Relaxed structures: Pnnm OsSb2(010) on P-4m2 AlInAs2(100) [zincblende (110)]

4 cells of OsSb2(010) on 3 of AlInAs2(100), with [100] along [001]; the film is strained by −0.9% and −3.7% in the plane and +1.0% along its normal. The learned potential PET-MAD placed the film on the substrate, for up to three pairs of terminations. DFT then relaxed up to 6 Å on each side of the interface, with the rest of the substrate held and the rest of the film rigid, and the same atoms of each slab alone.

The interface (18 Al, 36 As, 18 In, 28 Os and 56 Sb atoms), relaxed in r2SCAN+rVV10:
156
Lattice="0 5.8982 0 -12.4194 0 0 0 0 60.48" pbc="T T F"
As -10.351 4.077 6.736
As -6.212 4.077 6.736
As -2.072 4.077 6.736
In -8.281 5.458 7.39
In -4.142 5.458 7.39
In -0.002 5.458 7.39
Al -10.348 2.947 8.917
Al -6.208 2.947 8.917
Al -2.068 2.947 8.917
As -8.278 1.599 8.982
As -4.139 1.599 8.982
As 0.001 1.599 8.982
As -10.346 4.267 11.039
As -6.206 4.267 11.039
As -2.066 4.267 11.039
In -12.415 5.884 11.078
In -8.275 5.884 11.078
In -4.136 5.884 11.078
As -8.28 1.601 13.123
As -4.14 1.601 13.123
As 0 1.601 13.123
Al -10.35 2.949 13.123
Al -6.21 2.949 13.123
Al -2.07 2.949 13.123
In -8.28 0 15.193
In -4.14 0 15.193
In 0 0 15.193
As -10.35 4.297 15.193
As -6.21 4.297 15.193
As -2.07 4.297 15.193
As -8.28 1.601 17.263
As -4.14 1.601 17.263
As 0 1.601 17.263
Al -10.35 2.949 17.263
Al -6.21 2.949 17.263
Al -2.07 2.949 17.263
In -8.28 0 19.333
In -4.14 0 19.333
In 0 0 19.333
As -10.35 4.297 19.333
As -6.21 4.297 19.333
As -2.07 4.297 19.333
As -8.28 1.601 21.403
As -4.14 1.601 21.403
As 0 1.601 21.403
Al -10.35 2.949 21.403
Al -6.21 2.949 21.403
Al -2.07 2.949 21.403
In -8.28 0 23.473
In -4.14 0 23.473
In 0 0 23.473
As -10.35 4.297 23.473
As -6.21 4.297 23.473
As -2.07 4.297 23.473
Al -10.35 2.933 25.528
Al -6.234 2.908 25.476
Al -2.046 2.909 25.477
As -12.4 1.552 25.616
As -8.3 1.553 25.614
As -4.139 1.604 25.556
As -6.196 4.37 27.42
As -2.084 4.369 27.424
As -10.35 4.268 27.605
In -4.14 0.068 27.688
In -12.418 0.007 27.795
In -8.282 0.008 27.791
Al -6.12 2.977 29.372
Al -2.163 2.977 29.377
Al -10.345 2.891 29.649
As -4.143 1.603 29.848
As -8.112 1.607 29.933
As -0.166 1.607 29.938
Sb -11.847 4.711 31.39
Sb -8.879 4.709 31.396
Sb -5.769 4.73 31.392
Sb -2.531 4.731 31.394
Os -7.353 0.71 32.329
Os -4.151 0.699 32.259
Os -0.949 0.712 32.333
Os -10.363 0.709 32.492
Sb -5.719 2.606 33.269
Sb -2.583 2.607 33.27
Sb -11.906 2.656 33.338
Sb -8.816 2.652 33.339
Sb -7.244 5.597 34.736
Sb -4.151 5.592 34.71
Sb -1.058 5.597 34.737
Sb -10.361 5.589 34.797
Os -11.925 3.699 35.729
Os -8.796 3.698 35.729
Os -5.699 3.683 35.698
Os -2.603 3.684 35.698
Sb -10.362 1.793 36.678
Sb -7.257 1.793 36.678
Sb -4.152 1.793 36.678
Sb -1.047 1.793 36.678
Sb -11.912 4.742 38.125
Sb -8.807 4.742 38.125
Sb -5.702 4.742 38.125
Sb -2.597 4.742 38.125
Os -10.358 0.749 39.093
Os -7.254 0.749 39.093
Os -4.149 0.749 39.093
Os -1.044 0.749 39.093
Sb -11.912 2.652 40.063
Sb -8.807 2.652 40.063
Sb -5.702 2.652 40.063
Sb -2.597 2.652 40.063
Sb -10.361 5.601 41.51
Sb -7.256 5.601 41.51
Sb -4.152 5.601 41.51
Sb -1.047 5.601 41.51
Os -11.914 3.697 42.479
Os -8.809 3.697 42.479
Os -5.704 3.697 42.479
Os -2.599 3.697 42.479
Sb -10.362 1.793 43.448
Sb -7.257 1.793 43.448
Sb -4.152 1.793 43.448
Sb -1.047 1.793 43.448
Sb -11.912 4.742 44.895
Sb -8.807 4.742 44.895
Sb -5.702 4.742 44.895
Sb -2.597 4.742 44.895
Os -10.358 0.749 45.864
Os -7.254 0.749 45.864
Os -4.149 0.749 45.864
Os -1.044 0.749 45.864
Sb -11.912 2.652 46.833
Sb -8.807 2.652 46.833
Sb -5.702 2.652 46.833
Sb -2.597 2.652 46.833
Sb -10.361 5.601 48.28
Sb -7.256 5.601 48.28
Sb -4.152 5.601 48.28
Sb -1.047 5.601 48.28
Os -11.915 3.715 49.255
Os -8.81 3.715 49.255
Os -5.705 3.715 49.255
Os -2.601 3.715 49.255
Sb -10.362 1.809 50.177
Sb -7.257 1.809 50.177
Sb -4.152 1.809 50.177
Sb -1.048 1.809 50.177
Sb -11.912 4.735 51.745
Sb -8.807 4.735 51.745
Sb -5.702 4.735 51.745
Sb -2.598 4.735 51.745
Os -10.36 0.831 52.486
Os -7.255 0.831 52.486
Os -4.15 0.831 52.486
Os -1.046 0.831 52.486
Sb -11.914 2.562 53.762
Sb -8.809 2.562 53.762
Sb -5.704 2.562 53.762
Sb -2.599 2.562 53.762

The strained slab of Pnnm OsSb2(010) alone (28 Os and 56 Sb atoms), relaxed in r2SCAN+rVV10:
84
Lattice="0 5.8982 0 -12.4194 0 0 0 0 35.84" pbc="T T F"
Sb -11.912 4.766 6.673
Sb -8.807 4.766 6.673
Sb -5.702 4.766 6.673
Sb -2.597 4.766 6.673
Os -10.359 0.657 7.898
Os -7.254 0.657 7.898
Os -4.149 0.657 7.898
Os -1.045 0.657 7.898
Sb -11.912 2.635 8.695
Sb -8.807 2.635 8.695
Sb -5.702 2.635 8.695
Sb -2.597 2.635 8.695
Sb -10.359 5.565 10.204
Sb -7.254 5.565 10.204
Sb -4.149 5.565 10.204
Sb -1.044 5.565 10.204
Os -11.911 3.672 11.146
Os -8.806 3.672 11.146
Os -5.701 3.672 11.146
Os -2.596 3.672 11.146
Sb -10.36 1.781 12.117
Sb -7.255 1.781 12.117
Sb -4.15 1.781 12.117
Sb -1.045 1.781 12.117
Sb -11.909 4.73 13.564
Sb -8.805 4.73 13.564
Sb -5.7 4.73 13.564
Sb -2.595 4.73 13.564
Os -10.356 0.737 14.533
Os -7.252 0.737 14.533
Os -4.147 0.737 14.533
Os -1.042 0.737 14.533
Sb -11.91 2.639 15.503
Sb -8.805 2.639 15.503
Sb -5.7 2.639 15.503
Sb -2.595 2.639 15.503
Sb -10.359 5.588 16.949
Sb -7.254 5.588 16.949
Sb -4.149 5.588 16.949
Sb -1.045 5.588 16.949
Os -11.912 3.685 17.918
Os -8.807 3.685 17.918
Os -5.702 3.685 17.918
Os -2.597 3.685 17.918
Sb -10.36 1.781 18.887
Sb -7.255 1.781 18.887
Sb -4.15 1.781 18.887
Sb -1.045 1.781 18.887
Sb -11.909 4.73 20.335
Sb -8.805 4.73 20.335
Sb -5.7 4.73 20.335
Sb -2.595 4.73 20.335
Os -10.356 0.737 21.303
Os -7.252 0.737 21.303
Os -4.147 0.737 21.303
Os -1.042 0.737 21.303
Sb -11.91 2.639 22.273
Sb -8.805 2.639 22.273
Sb -5.7 2.639 22.273
Sb -2.595 2.639 22.273
Sb -10.359 5.588 23.72
Sb -7.254 5.588 23.72
Sb -4.149 5.588 23.72
Sb -1.045 5.588 23.72
Os -11.913 3.702 24.695
Os -8.808 3.702 24.695
Os -5.703 3.702 24.695
Os -2.599 3.702 24.695
Sb -10.36 1.796 25.617
Sb -7.255 1.796 25.617
Sb -4.15 1.796 25.617
Sb -1.045 1.796 25.617
Sb -11.91 4.723 27.185
Sb -8.805 4.723 27.185
Sb -5.7 4.723 27.185
Sb -2.596 4.723 27.185
Os -10.358 0.819 27.926
Os -7.253 0.819 27.926
Os -4.148 0.819 27.926
Os -1.043 0.819 27.926
Sb -11.912 2.549 29.201
Sb -8.807 2.549 29.201
Sb -5.702 2.549 29.201
Sb -2.597 2.549 29.201

The interface (18 Al, 36 As, 18 In, 28 Os and 56 Sb atoms), relaxed in r2SCAN+rVV10:
156
Lattice="0 5.8982 0 -12.4194 0 0 0 0 60.48" pbc="T T F"
As -8.284 1.471 6.652
As -4.144 1.471 6.652
As -0.004 1.471 6.652
Al -10.353 2.555 7.395
Al -6.213 2.555 7.395
Al -2.074 2.555 7.395
In -12.418 0.035 8.884
In -8.278 0.035 8.884
In -4.138 0.035 8.884
As -10.349 4.321 9.062
As -6.209 4.321 9.062
As -2.07 4.321 9.062
As -8.28 1.577 11.049
As -4.14 1.577 11.049
As 0 1.577 11.049
Al -10.35 2.933 11.104
Al -6.21 2.933 11.104
Al -2.07 2.933 11.104
In -8.28 0 13.147
In -4.14 0 13.147
In 0 0 13.147
As -10.35 4.297 13.147
As -6.21 4.297 13.147
As -2.07 4.297 13.147
As -8.28 1.601 15.217
As -4.14 1.601 15.217
As 0 1.601 15.217
Al -10.35 2.949 15.217
Al -6.21 2.949 15.217
Al -2.07 2.949 15.217
In -8.28 0 17.287
In -4.14 0 17.287
In 0 0 17.287
As -10.35 4.297 17.287
As -6.21 4.297 17.287
As -2.07 4.297 17.287
As -8.28 1.601 19.357
As -4.14 1.601 19.357
As 0 1.601 19.357
Al -10.35 2.949 19.357
Al -6.21 2.949 19.357
Al -2.07 2.949 19.357
In -8.28 0 21.427
In -4.14 0 21.427
In 0 0 21.427
As -10.35 4.297 21.427
As -6.21 4.297 21.427
As -2.07 4.297 21.427
As -8.28 1.601 23.497
As -4.14 1.601 23.497
As 0 1.601 23.497
Al -10.35 2.949 23.497
Al -6.21 2.949 23.497
Al -2.07 2.949 23.497
In -12.389 5.823 25.481
In -4.169 5.823 25.481
As -10.313 4.242 25.633
As -6.245 4.242 25.633
As -2.069 4.282 25.585
In -8.279 5.895 25.555
As -4.125 1.618 27.451
As -0.012 1.618 27.451
As -8.278 1.532 27.681
Al -2.069 2.937 27.683
Al -10.364 2.888 27.765
Al -6.192 2.888 27.765
In -4.047 5.78 29.325
In -0.09 5.78 29.325
In -8.278 5.586 29.575
As -2.068 4.175 29.82
As -10.534 4.182 29.898
As -6.022 4.182 29.898
Sb -9.778 1.571 31.482
Sb -6.777 1.571 31.482
Sb -3.677 1.583 31.541
Sb -0.46 1.583 31.541
Os -11.296 3.464 32.442
Os -5.26 3.464 32.442
Os -2.068 3.461 32.361
Os -8.278 3.455 32.581
Sb -9.82 5.412 33.424
Sb -6.736 5.412 33.424
Sb -3.636 5.358 33.385
Sb -0.5 5.358 33.385
Sb -11.392 2.464 34.837
Sb -5.165 2.464 34.837
Sb -2.068 2.463 34.811
Sb -8.278 2.452 34.89
Os -9.842 0.562 35.822
Os -6.714 0.562 35.822
Os -3.615 0.552 35.798
Os -0.522 0.552 35.798
Sb -11.384 4.559 36.776
Sb -8.279 4.559 36.776
Sb -5.174 4.559 36.776
Sb -2.069 4.559 36.776
Sb -9.829 1.61 38.223
Sb -6.724 1.61 38.223
Sb -3.619 1.61 38.223
Sb -0.514 1.61 38.223
Os -11.381 3.515 39.191
Os -8.276 3.515 39.191
Os -5.171 3.515 39.191
Os -2.066 3.515 39.191
Sb -9.829 5.418 40.161
Sb -6.724 5.418 40.161
Sb -3.619 5.418 40.161
Sb -0.515 5.418 40.161
Sb -11.384 2.469 41.608
Sb -8.279 2.469 41.608
Sb -5.174 2.469 41.608
Sb -2.069 2.469 41.608
Os -9.831 0.565 42.577
Os -6.726 0.565 42.577
Os -3.621 0.565 42.577
Os -0.516 0.565 42.577
Sb -11.384 4.559 43.546
Sb -8.279 4.559 43.546
Sb -5.174 4.559 43.546
Sb -2.069 4.559 43.546
Sb -9.829 1.61 44.993
Sb -6.724 1.61 44.993
Sb -3.619 1.61 44.993
Sb -0.514 1.61 44.993
Os -11.381 3.515 45.962
Os -8.276 3.515 45.962
Os -5.171 3.515 45.962
Os -2.066 3.515 45.962
Sb -9.829 5.418 46.931
Sb -6.724 5.418 46.931
Sb -3.619 5.418 46.931
Sb -0.515 5.418 46.931
Sb -11.384 2.469 48.378
Sb -8.279 2.469 48.378
Sb -5.174 2.469 48.378
Sb -2.069 2.469 48.378
Os -9.833 0.583 49.353
Os -6.728 0.583 49.353
Os -3.623 0.583 49.353
Os -0.518 0.583 49.353
Sb -11.384 4.575 50.275
Sb -8.279 4.575 50.275
Sb -5.175 4.575 50.275
Sb -2.07 4.575 50.275
Sb -9.83 1.603 51.843
Sb -6.725 1.603 51.843
Sb -3.62 1.603 51.843
Sb -0.515 1.603 51.843
Os -11.382 3.598 52.584
Os -8.277 3.598 52.584
Os -5.173 3.598 52.584
Os -2.068 3.598 52.584
Sb -9.831 5.328 53.86
Sb -6.726 5.328 53.86
Sb -3.622 5.328 53.86
Sb -0.517 5.328 53.86
